Relaxed point defects in Lu2Zr2O7 (C2/m)

Each is one defect in a periodic cell, named by the atoms that it adds and removes. Nearby atoms may have rearranged, and its site needn't be the most stable one. Unless it was free, the lattice is the bulk crystal's, which may come from another functional.

F in place of one O atom (FLu12O41Zr12, charge -1), loosely relaxed in r2SCAN:
66
Lattice="-0.978 9.2741 5.4508 -0.978 -9.2741 5.4508 10.2846 4.637 0.0316" pbc="T T T"
O 1.344 1.658 1.237
O 4.808 2.998 1.151
F 9.49 4.491 1.424
O 3.54 0.001 1.46
O 6.972 4.647 1.477
Zr 4.851 4.666 2.234
Zr 1.145 -0.016 2.281
O 6.351 -0.113 2.719
O 2.946 4.759 2.702
Zr 8.235 4.644 3.198
Zr 1.078 -4.7 3.281
Zr 4.472 -0.028 3.273
Zr 1.099 4.711 3.278
O 2.317 -0.007 4.027
O 9.163 -0.005 4.03
O 9.176 9.285 4.034
O 5.678 4.639 4.085
O 7.939 3.02 4.271
O 7.902 6.273 4.27
O 1.002 -6.335 4.403
O 1.106 -3.09 4.424
O 7.898 -2.967 4.375
O 4.454 -1.686 4.358
O 4.501 1.622 4.366
O 1.128 3.109 4.434
O 1.006 6.358 4.38
O 4.487 7.671 4.428
Lu -0.953 -2.834 5.398
Lu -0.95 2.824 5.381
Lu 5.893 2.895 5.427
Lu 5.886 6.371 5.444
Lu 2.422 -7.523 5.532
Lu 5.875 -2.877 5.485
Lu 2.454 -1.765 5.48
Lu 9.29 -1.761 5.523
Lu 2.455 1.749 5.459
Lu 2.424 7.536 5.517
Lu 9.293 11.041 5.527
Lu 5.871 12.162 5.505
O 7.321 1.682 6.518
O 3.825 6.245 6.543
O 7.327 7.576 6.527
O 3.888 -2.936 6.605
O 0.439 -1.667 6.584
O 7.252 -1.6 6.57
O 0.448 1.665 6.575
O 3.89 2.961 6.55
O 7.249 10.868 6.565
O 0.419 7.563 6.707
O -0.841 -4.612 6.896
O 2.593 -0.001 6.932
O -0.839 4.605 6.893
O 6.023 4.633 6.932
Zr 0.398 0.002 7.647
Zr 3.829 4.606 7.644
Zr 7.244 9.211 7.643
Zr 7.258 0.057 7.652
O -1.467 0 8.193
O 5.394 0.107 8.217
O 1.969 4.506 8.206
Zr 3.528 0.028 8.769
Zr 6.953 4.63 8.768
O 1.323 0.009 9.49
O 4.761 4.635 9.484
O 6.904 2.948 9.811
O 3.462 1.669 9.869

F in place of one O atom (FLu12O41Zr12, charge -3), loosely relaxed in r2SCAN:
66
Lattice="-0.978 9.2741 5.4508 -0.978 -9.2741 5.4508 10.2846 4.637 0.0316" pbc="T T T"
O 4.89 2.989 1.158
O 3.497 0.024 1.447
F 1.764 2.066 1.408
O 7.053 4.654 1.456
O 9.731 5.656 1.764
Zr 1.147 0.087 2.229
Zr 4.866 4.674 2.212
O 2.948 4.709 2.646
O 6.339 -0.013 2.696
Zr 8.361 4.683 3.112
Zr 4.456 0.012 3.237
Zr 1.106 4.649 3.268
O 2.282 0.017 4.015
O 9.172 9.27 4.027
O 9.122 -0.027 4.067
O 5.619 4.678 4.074
O 7.881 3.021 4.239
O 0.745 -6.589 4.317
O 7.85 -2.992 4.314
O 4.43 -1.664 4.312
O 1.061 2.976 4.338
O 4.469 1.628 4.412
O 8.054 6.169 4.355
O 1.048 6.281 4.395
O 4.405 7.506 4.418
O 1.183 -3.292 4.503
Lu 9.325 1.805 5.319
Lu 5.854 -2.87 5.418
Lu 2.43 -1.782 5.415
Lu -0.967 2.873 5.44
Lu 5.912 2.941 5.394
Lu 2.44 1.748 5.482
Lu 5.836 6.315 5.547
Lu -0.981 6.368 5.498
Lu 5.906 12.144 5.504
Lu 9.206 -1.869 5.592
Lu 2.427 7.448 5.635
O 7.12 -1.405 6.358
O 0.244 7.876 6.414
O 0.417 -1.65 6.517
O 7.331 1.739 6.527
O 7.276 7.625 6.511
O 3.891 -2.923 6.582
O 0.413 1.637 6.576
O 3.739 3.08 6.569
O 7.311 10.926 6.626
O 3.896 6.261 6.713
O -0.866 -4.659 6.917
O 2.595 -0.023 6.918
O -0.848 4.58 6.934
O 6.146 4.578 6.86
Zr 7.257 0.1 7.613
Zr 0.369 -0.025 7.661
Zr 7.273 9.242 7.688
Zr 3.407 4.571 7.811
O 5.405 -0.058 8.218
O -1.474 -0.093 8.265
Zr 0.29 4.421 8.743
Zr 6.891 4.585 8.726
Zr 3.534 -0.139 8.769
O 2.118 3.62 9.184
O 1.377 0.005 9.45
O 4.725 4.621 9.481
O 6.892 2.904 9.806
O 3.671 1.411 9.98
Lu 1.606 1.924 10.683

F in place of one O atom (FLu12O41Zr12, charge -2, atomic moments summing to 0.6 μB), loosely relaxed in r2SCAN:
66
Lattice="-0.978 9.2741 5.4508 -0.978 -9.2741 5.4508 10.2846 4.637 0.0316" pbc="T T T"
O 4.833 3.004 1.136
O 3.544 -0.015 1.429
O 7.049 4.612 1.436
F 1.834 2.188 1.765
O 9.706 5.684 1.862
Zr 1.121 -0.003 2.176
Zr 4.86 4.671 2.222
O 6.317 -0.134 2.742
O 2.978 4.826 2.743
Zr 8.326 4.661 3.117
Zr 4.423 -0.048 3.263
Zr 1.115 4.64 3.269
Zr 1.024 -4.84 3.38
O 2.305 -0.001 4.011
O 9.146 -0.035 4.039
O 5.664 4.657 4.069
O 9.17 9.243 4.052
O 7.874 2.978 4.233
O 4.403 -1.761 4.274
O 7.876 -2.991 4.373
O 4.518 1.599 4.372
O 8.035 6.151 4.396
O 0.988 6.306 4.356
O 4.51 7.645 4.432
O 0.905 -6.466 4.53
O 1.155 -3.256 4.52
O 1.116 3.072 4.471
Lu 9.304 1.798 5.343
Lu 5.859 -2.881 5.437
Lu 2.436 -1.795 5.432
Lu 5.926 2.901 5.394
Lu 2.459 -7.564 5.52
Lu 2.476 1.718 5.454
Lu -0.941 2.847 5.457
Lu 5.895 6.337 5.463
Lu -0.989 6.351 5.525
Lu 2.382 7.513 5.489
Lu 5.873 12.13 5.49
Lu 9.24 -2.017 5.775
O 7.097 -1.437 6.43
O 0.426 -1.669 6.513
O 3.887 2.942 6.545
O 3.771 6.202 6.527
O 7.221 10.808 6.532
O 3.913 -2.932 6.589
O 0.469 1.645 6.593
O 7.355 1.753 6.562
O 7.306 7.563 6.555
O 0.409 7.527 6.677
O -0.87 -4.69 6.931
O 2.613 -0.041 6.91
O 5.999 4.624 6.932
O -0.845 4.57 6.952
Zr 0.394 -0.038 7.623
Zr 7.266 0.101 7.642
Zr 3.775 4.571 7.646
Zr 7.215 9.194 7.683
O 8.793 4.623 8.118
O 5.415 0.153 8.285
O 1.929 4.35 8.257
Zr 3.536 -0.012 8.757
Zr 6.959 4.619 8.762
O 1.347 -0.044 9.445
O 4.751 4.591 9.461
O 3.447 1.634 9.864
O 6.946 2.98 9.878

F in place of one O atom (FLu12O41Zr12, atomic moments summing to 0.5 μB), loosely relaxed in r2SCAN:
66
Lattice="-0.978 9.2741 5.4508 -0.978 -9.2741 5.4508 10.2846 4.637 0.0316" pbc="T T T"
O 4.796 2.992 1.129
O 1.345 1.657 1.186
O 3.445 -0.004 1.496
O 6.962 4.635 1.461
F 9.512 4.535 1.702
Zr 1.275 -0.014 2.225
Zr 4.831 4.643 2.214
O 6.324 -0.06 2.662
O 2.983 4.699 2.835
Zr 1.075 -4.666 3.274
Zr 4.479 -0.007 3.285
Zr 8.046 4.638 3.25
Zr 1.096 4.669 3.288
O 2.304 0.004 4.034
O 9.156 -0.008 4.034
O 5.863 4.637 4.012
O 9.18 9.285 4.041
O 7.972 2.981 4.3
O 7.949 6.306 4.293
O 1.021 -6.302 4.394
O 1.07 -3.026 4.379
O 7.887 -2.974 4.371
O 4.467 -1.65 4.38
O 4.502 1.642 4.369
O 1.077 3.027 4.39
O 1.024 6.317 4.385
O 4.48 7.631 4.393
Lu -0.952 -2.872 5.441
Lu -0.952 2.863 5.434
Lu 5.91 2.882 5.449
Lu 2.414 -7.519 5.498
Lu 5.872 -2.88 5.474
Lu 2.448 -1.761 5.474
Lu 9.284 -1.762 5.494
Lu 2.459 1.761 5.469
Lu 5.899 6.39 5.453
Lu 2.432 7.513 5.49
Lu 9.288 11.038 5.498
Lu 5.866 12.151 5.477
O 7.307 1.658 6.537
O 3.893 2.983 6.539
O 3.857 6.276 6.549
O 7.305 7.599 6.541
O 3.852 -2.986 6.568
O 0.439 -1.663 6.575
O 7.264 -1.629 6.575
O 0.445 1.661 6.574
O 0.409 7.577 6.649
O 7.258 10.895 6.562
O -0.827 -4.632 6.902
O 2.594 0 6.924
O -0.851 4.623 6.895
O 6.031 4.636 6.905
Zr 3.826 4.626 7.637
Zr 7.236 9.243 7.648
Zr 0.399 0 7.65
Zr 7.255 0.024 7.662
O -1.463 0.003 8.198
O 5.396 0.065 8.224
O 1.957 4.567 8.164
Zr 3.528 0.008 8.758
Zr 6.951 4.636 8.751
O 1.324 -0.003 9.495
O 4.756 4.636 9.473
O 6.907 2.973 9.821
O 3.461 1.649 9.859

One O vacancy (Lu12O41Zr12, charge +2), relaxed in r2SCAN:
65
Lattice="-0.978 9.2741 5.4508 -0.978 -9.2741 5.4508 10.2846 4.637 0.0316" pbc="T T T"
O 1.246 1.614 1.13
O 4.82 2.982 1.083
O 7.058 4.622 1.445
O 3.485 0.002 1.478
Zr 1.566 0.009 2.138
Zr 4.749 4.615 2.158
O 6.344 0.03 2.635
O 2.963 4.61 2.848
Zr 1.072 -4.612 3.274
Zr 4.557 0.023 3.322
Zr 1.063 4.611 3.295
Zr 7.74 4.631 3.341
O 2.247 0.017 4.035
O 9.159 0.017 4.026
O 5.82 4.634 4.001
O 9.179 9.261 4.033
O 1.034 -2.943 4.333
O 1.031 2.937 4.343
O 8.065 3.026 4.348
O 8.065 6.241 4.342
O 4.438 7.564 4.331
O 1.047 -6.246 4.407
O 7.874 -2.97 4.35
O 4.495 -1.582 4.427
O 4.485 1.658 4.395
O 1.045 6.245 4.427
Lu 2.458 -7.489 5.393
Lu 9.267 -1.737 5.443
Lu 2.466 7.47 5.419
Lu 9.264 11.022 5.442
Lu 5.878 12.132 5.428
Lu -0.937 -2.898 5.488
Lu 5.885 -2.876 5.455
Lu 2.443 -1.759 5.475
Lu 2.45 1.781 5.502
Lu -0.937 2.891 5.488
Lu 5.868 2.854 5.536
Lu 5.862 6.441 5.51
O 3.833 -3.053 6.504
O 7.281 1.61 6.52
O 7.282 7.668 6.502
O 0.455 -1.666 6.581
O 7.295 -1.694 6.597
O 0.456 1.668 6.595
O 3.882 3.003 6.572
O 3.891 6.349 6.598
O 0.261 7.674 6.587
O 7.296 10.976 6.587
O -0.831 -4.652 6.904
O 2.598 -0.002 6.907
O -0.851 4.652 6.897
O 6.023 4.655 6.886
Zr 7.265 9.302 7.634
Zr 0.397 -0.003 7.652
Zr 7.256 -0.024 7.655
Zr 3.816 4.663 7.655
O 1.947 4.672 8.149
O -1.467 0 8.174
O 5.402 -0.033 8.229
Zr 3.534 -0.025 8.726
Zr 6.953 4.642 8.728
O 1.326 -0.017 9.495
O 4.752 4.641 9.473
O 3.468 1.634 9.81
O 6.893 2.97 9.785

One O vacancy (Lu12O41Zr12, charge -2, atomic moments summing to 0.9 μB), relaxed in r2SCAN:
65
Lattice="-0.978 9.2741 5.4508 -0.978 -9.2741 5.4508 10.2846 4.637 0.0316" pbc="T T T"
O 4.827 3.03 1.122
O 1.42 1.626 1.194
O 3.744 0.002 1.383
O 7.034 4.654 1.442
Zr 4.848 4.687 2.222
Zr 1.028 -0.002 2.324
O 2.925 4.783 2.605
O 6.382 -0.144 2.877
Zr 8.277 4.641 3.155
Zr 1.064 -4.728 3.292
Zr 4.458 -0.048 3.257
Zr 1.095 4.722 3.269
O 2.272 -0.016 4.036
O 9.177 -0.013 4.036
O 9.177 9.29 4.028
O 5.564 4.636 4.095
O 4.401 -1.739 4.306
O 7.886 3.012 4.285
O 7.884 6.253 4.311
O 0.988 -6.376 4.375
O 7.904 -2.985 4.374
O 4.479 1.609 4.357
O 1.154 3.133 4.438
O 1.005 6.36 4.371
O 4.513 7.681 4.412
O 1.14 -3.145 4.465
Lu 2.456 1.749 5.447
Lu 9.32 1.817 5.383
Lu 5.895 2.893 5.402
Lu 5.895 6.357 5.43
Lu 9.319 7.471 5.386
Lu 2.433 -7.528 5.528
Lu -0.992 -6.452 5.546
Lu 5.876 -2.86 5.453
Lu 2.452 -1.775 5.477
Lu -0.991 6.441 5.545
Lu 2.432 7.555 5.499
Lu 5.872 12.163 5.482
O 7.187 -1.491 6.464
O 3.814 6.232 6.518
O 7.174 10.779 6.491
O 3.927 -2.896 6.623
O 0.424 -1.65 6.556
O 0.436 1.67 6.55
O 7.34 1.741 6.554
O 3.886 2.947 6.552
O 7.322 7.553 6.559
O 0.444 7.659 6.62
O -0.849 -4.622 6.894
O 2.592 0.002 6.92
O -0.849 4.622 6.902
O 6.019 4.627 6.92
Zr 0.396 0.011 7.628
Zr 7.264 0.093 7.638
Zr 3.816 4.601 7.627
Zr 7.233 9.191 7.661
O -1.467 0.001 8.174
O 5.397 0.144 8.204
O 1.953 4.495 8.177
Zr 3.534 0.038 8.754
Zr 6.954 4.628 8.752
O 1.331 0.012 9.461
O 4.758 4.637 9.46
O 3.464 1.691 9.829
O 6.915 2.969 9.83

One O vacancy (Lu12O41Zr12, charge -4), relaxed in r2SCAN:
65
Lattice="-0.978 9.2741 5.4508 -0.978 -9.2741 5.4508 10.2846 4.637 0.0316" pbc="T T T"
O 4.799 3.053 1.12
O 1.527 1.627 1.234
O 3.862 0.005 1.35
O 6.98 4.662 1.434
Zr 4.831 4.712 2.228
Zr 0.978 0.001 2.361
O 2.901 4.852 2.58
O 6.407 -0.215 2.903
Zr 8.327 4.639 3.119
Zr 1.037 -4.764 3.314
Zr 4.476 -0.073 3.251
Zr 1.072 4.764 3.284
O 2.326 -0.022 4.045
O 9.179 0.005 4.029
O 9.175 9.273 4.019
O 5.449 4.633 4.127
O 7.78 3.01 4.245
O 4.389 -1.79 4.273
O 7.774 6.248 4.272
O 0.942 -6.433 4.366
O 7.89 -2.975 4.36
O 4.507 1.587 4.358
O 0.962 6.42 4.36
O 4.548 7.717 4.431
O 1.241 3.24 4.522
O 1.213 -3.255 4.567
Lu 9.329 1.9 5.277
Lu 9.333 7.383 5.266
Lu 2.458 1.74 5.432
Lu 5.898 2.894 5.404
Lu 5.895 6.35 5.435
Lu 2.43 -7.529 5.526
Lu 5.878 -2.86 5.456
Lu 2.45 -1.776 5.473
Lu 2.431 7.563 5.495
Lu 5.87 12.174 5.496
Lu -1.001 -6.537 5.655
Lu -1.005 6.527 5.661
O 7.113 -1.375 6.356
O 7.087 10.674 6.409
O 3.777 6.194 6.498
O 0.441 -1.663 6.573
O 0.458 1.687 6.562
O 7.384 1.8 6.567
O 3.887 2.913 6.574
O 7.365 7.493 6.57
O 3.938 -2.846 6.656
O 0.551 7.666 6.658
O -0.851 -4.639 6.901
O 2.601 0.004 6.926
O -0.847 4.641 6.912
O 6.012 4.625 6.932
Zr 0.394 0.014 7.612
Zr 7.29 0.129 7.615
Zr 3.797 4.578 7.629
Zr 7.256 9.149 7.646
O -1.467 -0.001 8.173
O 5.405 0.189 8.182
O 1.945 4.446 8.202
Zr 3.552 0.06 8.751
Zr 6.956 4.624 8.768
O 1.337 0.015 9.448
O 4.75 4.635 9.453
O 3.463 1.724 9.807
O 6.891 2.952 9.82

One O vacancy (Lu12O41Zr12, charge -3, atomic moments summing to 0.4 μB), relaxed in r2SCAN:
65
Lattice="-0.978 9.2741 5.4508 -0.978 -9.2741 5.4508 10.2846 4.637 0.0316" pbc="T T T"
O 4.806 3.037 1.124
O 1.465 1.644 1.24
O 3.786 0.001 1.367
O 6.987 4.657 1.439
Zr 4.845 4.698 2.224
Zr 1 -0.004 2.328
O 2.917 4.814 2.608
O 6.39 -0.175 2.872
Zr 8.306 4.643 3.151
Zr 1.057 -4.749 3.295
Zr 4.461 -0.059 3.255
Zr 1.084 4.747 3.272
O 2.319 -0.019 4.04
O 9.18 -0.009 4.034
O 9.173 9.284 4.025
O 5.52 4.638 4.112
O 7.841 2.994 4.239
O 7.881 -2.956 4.341
O 4.408 -1.759 4.297
O 7.829 6.281 4.259
O 0.966 -6.399 4.379
O 4.499 1.602 4.355
O 0.979 6.389 4.372
O 4.526 7.699 4.422
O 1.159 -3.174 4.48
O 1.177 3.17 4.454
Lu 9.329 1.858 5.342
Lu 9.328 7.426 5.341
Lu 2.453 1.743 5.43
Lu 5.899 2.896 5.398
Lu 5.897 6.358 5.429
Lu 2.429 -7.531 5.532
Lu 5.879 -2.865 5.464
Lu 2.448 -1.77 5.466
Lu 2.43 7.555 5.501
Lu 5.876 12.169 5.499
Lu -1.001 -6.493 5.587
Lu -1 6.486 5.588
O 7.169 -1.461 6.449
O 3.802 6.214 6.508
O 7.151 10.743 6.476
O 3.92 -2.876 6.634
O 0.447 -1.68 6.589
O 0.464 1.707 6.587
O 7.362 1.764 6.55
O 3.884 2.94 6.551
O 7.348 7.524 6.558
O 0.499 7.632 6.671
O -0.851 -4.626 6.896
O 2.593 0.006 6.919
O -0.845 4.628 6.904
O 6.024 4.628 6.929
Zr 0.394 0.013 7.613
Zr 7.271 0.113 7.634
Zr 3.816 4.591 7.629
Zr 7.243 9.166 7.658
O -1.467 0.001 8.175
O 5.391 0.162 8.181
O 1.959 4.476 8.2
Zr 3.535 0.048 8.751
Zr 6.956 4.625 8.767
O 1.326 0.011 9.452
O 4.756 4.633 9.462
O 3.466 1.699 9.83
O 6.886 2.932 9.793

One O vacancy (Lu12O41Zr12, charge -1, atomic moments summing to 0.5 μB), loosely relaxed in r2SCAN:
65
Lattice="-0.978 9.2741 5.4508 -0.978 -9.2741 5.4508 10.2846 4.637 0.0316" pbc="T T T"
O 4.838 3.011 1.129
O 1.369 1.649 1.223
O 3.628 0.002 1.412
O 7.035 4.647 1.455
Zr 4.853 4.671 2.217
Zr 1.091 0.002 2.281
O 2.94 4.742 2.644
O 6.362 -0.108 2.772
Zr 8.239 4.639 3.185
Zr 1.076 -4.704 3.283
Zr 4.463 -0.034 3.256
Zr 1.101 4.699 3.267
O 2.282 -0.009 4.021
O 9.172 -0.017 4.029
O 9.181 9.293 4.027
O 5.653 4.642 4.075
O 4.433 -1.705 4.327
O 7.944 3 4.252
O 7.946 6.268 4.266
O 1.012 -6.338 4.398
O 1.102 -3.078 4.406
O 7.898 -2.971 4.359
O 4.487 1.618 4.354
O 1.112 3.07 4.388
O 1.028 6.329 4.394
O 4.493 7.665 4.402
Lu -0.955 -2.846 5.392
Lu 2.46 1.75 5.445
Lu -0.954 2.856 5.391
Lu 5.892 2.891 5.407
Lu 5.89 6.371 5.431
Lu 2.443 -7.521 5.521
Lu 5.881 -2.867 5.461
Lu 2.456 -1.768 5.468
Lu 9.29 -1.785 5.531
Lu 2.443 7.547 5.497
Lu 9.294 11.056 5.526
Lu 5.883 12.161 5.483
O 7.234 -1.554 6.518
O 7.326 1.708 6.527
O 3.888 2.97 6.533
O 3.843 6.253 6.527
O 7.321 7.581 6.524
O 7.239 10.848 6.539
O 3.909 -2.928 6.599
O 0.436 -1.658 6.562
O 0.446 1.674 6.558
O 0.393 7.641 6.651
O -0.842 -4.615 6.892
O 2.596 0.003 6.914
O -0.839 4.618 6.894
O 6.03 4.632 6.911
Zr 0.402 0.01 7.629
Zr 7.261 0.072 7.641
Zr 3.829 4.614 7.63
Zr 7.24 9.212 7.649
O -1.46 0.004 8.179
O 5.398 0.107 8.208
O 1.963 4.533 8.172
Zr 6.958 4.633 8.747
Zr 3.532 0.029 8.751
O 1.331 0.011 9.468
O 4.763 4.635 9.467
O 3.471 1.673 9.846
O 6.914 2.964 9.813

One O vacancy (Lu12O41Zr12), loosely relaxed in r2SCAN:
65
Lattice="-0.978 9.2741 5.4508 -0.978 -9.2741 5.4508 10.2846 4.637 0.0316" pbc="T T T"
O 4.836 2.997 1.106
O 3.528 0.028 1.439
O 6.984 4.648 1.458
Zr 1.357 0.034 2.143
Zr 4.807 4.648 2.194
O 9.757 4.93 2.558
O 6.34 0.019 2.691
O 2.963 4.678 2.8
Zr 1.063 -4.717 3.324
Zr 4.487 0.016 3.274
Zr 1.086 4.628 3.289
Zr 7.957 4.664 3.277
O 2.295 0.037 3.99
O 5.77 4.642 4.019
O 9.157 -0.059 4.069
O 9.165 9.266 4.053
O 4.464 -1.645 4.345
O 1.063 -3.059 4.38
O 7.896 -2.995 4.389
O 4.5 1.645 4.385
O 1.058 3.024 4.43
O 7.974 3.002 4.351
O 1.027 6.298 4.352
O 7.906 6.271 4.425
O 4.474 7.614 4.38
O 1.006 -6.333 4.501
Lu 2.499 -7.534 5.447
Lu 2.446 -1.758 5.43
Lu 2.427 7.516 5.447
Lu -0.972 -2.906 5.452
Lu 5.865 -2.871 5.46
Lu 9.283 -1.83 5.55
Lu 2.462 1.764 5.468
Lu -0.977 2.877 5.473
Lu 5.901 2.889 5.463
Lu 5.876 6.395 5.484
Lu 9.297 11.032 5.488
Lu 5.887 12.148 5.479
O 3.843 -2.979 6.545
O 0.427 -1.647 6.508
O 0.397 7.664 6.526
O 7.249 -1.628 6.56
O 0.433 1.654 6.576
O 7.295 1.653 6.554
O 3.88 2.984 6.553
O 3.803 6.268 6.562
O 7.268 7.643 6.575
O 7.299 10.939 6.595
O -0.843 -4.664 6.908
O 2.593 -0.012 6.888
O -0.837 4.626 6.928
O 6.005 4.642 6.921
Zr 0.391 -0.015 7.625
Zr 7.256 0.012 7.662
Zr 3.806 4.621 7.654
Zr 7.247 9.279 7.677
O 5.394 0.003 8.197
O 8.8 4.618 8.151
O 1.957 4.479 8.254
Zr 3.531 -0.022 8.726
Zr 6.955 4.627 8.75
O 1.35 -0.009 9.445
O 4.76 4.632 9.481
O 3.518 1.619 9.839
O 6.915 2.962 9.817

One O vacancy (Lu12O41Zr12, charge +2), loosely relaxed in HSE06:
65
Lattice="-0.978 9.2741 5.4508 -0.978 -9.2741 5.4508 10.2846 4.637 0.0316" pbc="T T T"
O 4.926 2.957 1.123
O 7.024 4.657 1.437
O 3.148 0.265 1.485
Zr 4.839 4.607 2.192
O -0.406 0.451 2.284
Zr 1.342 -0.344 2.371
O 6.22 0.001 2.441
O 2.954 4.55 2.673
Zr 4.46 0.042 3.244
Zr 8.037 4.752 3.2
Zr 1.11 4.646 3.28
Zr 1.054 -4.714 3.363
O 9.075 -0.012 4.046
O 5.835 4.645 3.982
O 9.214 9.274 4.041
O 2.246 -0.066 4.105
O 1.032 -2.958 4.265
O 7.848 -2.964 4.343
O 4.448 -1.597 4.322
O 8.127 3.132 4.292
O 1.07 6.32 4.332
O 4.51 1.596 4.389
O 1.086 3.008 4.375
O 7.944 6.311 4.359
O 4.448 7.607 4.401
O 0.921 -6.295 4.703
Lu 2.633 -7.437 5.341
Lu 5.831 -2.866 5.424
Lu 9.094 -1.653 5.435
Lu 5.887 2.924 5.446
Lu 2.434 7.498 5.436
Lu -0.977 -2.837 5.452
Lu 2.454 -1.808 5.523
Lu 2.454 1.761 5.504
Lu -0.947 2.867 5.472
Lu 5.892 6.396 5.469
Lu 9.302 10.971 5.476
Lu 5.946 12.151 5.456
O 3.869 -3.028 6.548
O 7.161 -1.531 6.51
O 7.294 1.681 6.517
O 3.875 3.034 6.499
O 0.446 -1.678 6.568
O 0.452 1.609 6.561
O 3.747 6.273 6.614
O 7.289 7.626 6.555
O 7.329 10.891 6.555
O 0.47 7.372 6.715
O -0.861 -4.663 6.925
O 2.617 -0.034 6.938
O 5.991 4.653 6.912
O -0.835 4.572 6.989
Zr 7.193 9.257 7.624
Zr 0.402 -0.027 7.652
Zr 7.253 0.063 7.669
Zr 3.77 4.612 7.668
O -1.45 0.058 8.2
O 5.451 0.038 8.352
O 1.954 4.322 8.409
Zr 3.567 -0.037 8.742
Zr 6.955 4.647 8.725
O 4.778 4.623 9.447
O 1.366 0.026 9.48
O 3.548 1.653 9.781
O 6.992 3.023 9.846

One O vacancy (Lu12O41Zr12, charge +1, atomic moments summing to 0.4 μB), loosely relaxed in HSE06:
65
Lattice="-0.978 9.2741 5.4508 -0.978 -9.2741 5.4508 10.2846 4.637 0.0316" pbc="T T T"
O 4.886 2.993 1.102
O 3.426 0.145 1.441
O 6.989 4.654 1.463
Zr 1.35 -0.036 2.205
Zr 4.812 4.634 2.189
O 9.766 5.015 2.473
O 6.307 0.003 2.616
O 2.947 4.588 2.737
Zr 4.486 0.014 3.26
Zr 1.092 4.641 3.301
Zr 7.972 4.69 3.261
Zr 1.068 -4.744 3.36
O 2.264 -0.006 3.996
O 5.784 4.642 3.999
O 9.125 -0.064 4.061
O 9.183 9.281 4.051
O 4.446 -1.629 4.337
O 8.012 3.042 4.338
O 1.045 -3.064 4.357
O 7.878 -3 4.381
O 4.494 1.604 4.389
O 1.057 2.987 4.362
O 1.061 6.285 4.398
O 7.914 6.267 4.418
O 4.463 7.615 4.39
O 0.975 -6.331 4.614
Lu 2.614 -7.493 5.372
Lu 2.439 -1.786 5.447
Lu 5.893 2.893 5.45
Lu -0.976 -2.888 5.454
Lu 5.844 -2.87 5.451
Lu 9.186 -1.747 5.494
Lu 2.457 1.763 5.476
Lu -0.972 2.877 5.467
Lu -0.981 6.376 5.476
Lu 5.877 6.395 5.488
Lu 2.443 7.529 5.46
Lu 5.924 12.151 5.473
O 3.836 -3.002 6.548
O 0.421 -1.642 6.518
O 7.211 -1.578 6.531
O 7.293 1.659 6.55
O 3.864 3.023 6.514
O 0.437 1.647 6.569
O 3.78 6.275 6.6
O 0.407 7.623 6.608
O 7.277 7.645 6.563
O 7.313 10.918 6.591
O -0.848 -4.669 6.935
O 2.595 -0.023 6.898
O 5.995 4.638 6.925
O -0.831 4.608 6.974
Zr 0.393 -0.012 7.623
Zr 7.255 0.031 7.667
Zr 3.792 4.616 7.662
Zr 7.233 9.266 7.658
O -1.464 0.023 8.169
O 5.409 -0.007 8.229
O 1.964 4.397 8.34
Zr 3.547 -0.044 8.716
Zr 6.957 4.63 8.742
O 1.364 0.006 9.437
O 4.773 4.624 9.461
O 3.558 1.615 9.803
O 6.961 2.996 9.841

One O vacancy (Lu12O41Zr12), loosely relaxed in HSE06:
65
Lattice="-0.978 9.2741 5.4508 -0.978 -9.2741 5.4508 10.2846 4.637 0.0316" pbc="T T T"
O 4.833 3.008 1.103
O 3.517 0.037 1.45
O 6.98 4.646 1.474
Zr 1.357 0.007 2.166
Zr 4.802 4.646 2.192
O 9.766 4.915 2.57
O 6.338 0.017 2.693
O 2.961 4.675 2.799
Zr 1.066 -4.712 3.326
Zr 4.489 0.016 3.276
Zr 1.089 4.631 3.294
Zr 7.963 4.668 3.281
O 2.303 0.035 3.99
O 9.159 -0.047 4.047
O 5.774 4.64 4.007
O 9.167 9.268 4.036
O 1.064 -3.062 4.377
O 7.897 -3.008 4.392
O 4.466 -1.632 4.351
O 4.501 1.632 4.389
O 1.063 3.033 4.429
O 7.982 3.019 4.357
O 1.031 6.287 4.362
O 7.91 6.261 4.428
O 4.48 7.627 4.383
O 1.007 -6.318 4.501
Lu 2.505 -7.526 5.437
Lu 2.445 -1.763 5.433
Lu 2.433 7.518 5.447
Lu -0.969 -2.905 5.451
Lu 5.863 -2.873 5.462
Lu 9.274 -1.816 5.537
Lu 2.462 1.767 5.472
Lu -0.977 2.882 5.47
Lu 5.899 2.886 5.461
Lu 5.876 6.397 5.484
Lu 9.295 11.031 5.488
Lu 5.886 12.148 5.479
O 3.837 -2.995 6.542
O 0.424 -1.636 6.506
O 7.292 1.639 6.546
O 3.879 2.996 6.549
O 0.396 7.671 6.525
O 7.245 -1.621 6.558
O 0.424 1.639 6.566
O 3.799 6.255 6.559
O 7.268 7.651 6.569
O 7.293 10.928 6.592
O -0.843 -4.662 6.922
O 2.59 -0.012 6.902
O -0.84 4.629 6.94
O 6.002 4.642 6.931
Zr 0.387 -0.015 7.622
Zr 7.253 0.008 7.655
Zr 3.803 4.619 7.652
Zr 7.241 9.276 7.67
O 5.395 0 8.194
O 1.955 4.489 8.249
O 8.8 4.617 8.156
Zr 3.536 -0.021 8.729
Zr 6.956 4.628 8.752
O 1.354 -0.009 9.432
O 4.763 4.632 9.467
O 3.527 1.607 9.84
O 6.921 2.978 9.824
